Relaxed point defects in SnNaS2Sr4Se2 (Pmmn)

Each is one defect in a periodic cell, named by the atoms that it adds and removes. Nearby atoms may have rearranged, and its site needn't be the most stable one. Unless it was free, the lattice is the bulk crystal's, which may come from another functional.

One Se vacancy (Na8S16Se15Sn8Sr32), relaxed in r2SCAN:
79
Lattice="8.6553 0 0 0 8.7856 0 0 0 31.163" pbc="T T T"
Sn 6.491 8.11 0.532
Sn 6.491 5.122 0.571
Na 4.724 2.192 0.732
Na 8.259 2.192 0.732
Sn 4.955 6.632 2.56
Sn 8.028 6.632 2.56
Sr 2.164 4.209 2.99
Sr 2.164 0.191 3.128
S 0.079 2.226 3.422
S 4.249 2.226 3.422
Na 6.491 0.517 3.642
Na 6.491 3.93 3.656
Sr 4.45 6.599 6.228
Sr 8.533 6.599 6.228
Sr 4.388 2.173 6.324
Sr 8.595 2.173 6.324
Se 2.164 8.738 6.255
S 6.491 0.015 6.421
S 6.491 4.375 6.423
Se 0.021 2.189 9.444
Se 4.307 2.189 9.444
Sr 6.491 4.378 9.401
Se 0.013 6.567 9.382
Se 4.315 6.567 9.382
Sr 2.164 8.765 9.436
Sr 6.491 8.775 9.405
Sr 2.164 4.385 9.525
S 2.164 4.386 12.533
Se 6.491 4.383 12.527
S 2.164 8.769 12.52
Se 6.491 8.773 12.526
Sr 0.047 2.182 12.575
Sr 4.28 2.182 12.575
Sr 0.045 6.582 12.561
Sr 4.283 6.582 12.561
S 0.001 2.188 15.582
S 4.327 2.188 15.582
Sr 2.164 4.386 15.557
Sr 6.491 4.384 15.621
S 4.329 6.581 15.574
S 8.653 6.581 15.574
Sr 2.164 8.774 15.55
Sr 6.491 8.778 15.623
S 6.491 0 18.638
Sr 4.375 2.19 18.61
Sr 8.608 2.19 18.61
Se 2.164 4.389 18.631
S 6.491 4.381 18.638
Sr 4.382 6.583 18.602
Sr 8.601 6.583 18.602
Se 2.164 8.777 18.628
Sr 6.491 0.011 21.737
Se 0.002 2.193 21.748
Se 4.326 2.193 21.748
Sr 6.491 4.375 21.737
Se 4.355 6.586 21.719
Se 8.628 6.586 21.719
Sr 2.164 4.403 21.759
Sr 2.164 8.769 21.758
S 2.164 4.416 24.731
S 2.164 8.761 24.731
Sr 0.132 2.196 24.876
Sr 4.196 2.196 24.876
Sr 0.036 6.589 24.85
Sr 4.292 6.589 24.85
Se 6.491 0.076 24.953
Se 6.491 4.316 24.956
Na 2.164 4.889 27.492
Na 2.164 8.293 27.497
S 4.386 6.592 27.776
S 8.597 6.592 27.776
Sr 6.491 4.618 28.069
Sr 6.491 8.569 28.065
Sn 0.64 2.194 28.597
Sn 3.687 2.194 28.597
Na 0.409 6.622 30.45
Na 3.919 6.622 30.45
Sn 2.164 0.714 30.616
Sn 2.164 3.706 30.592
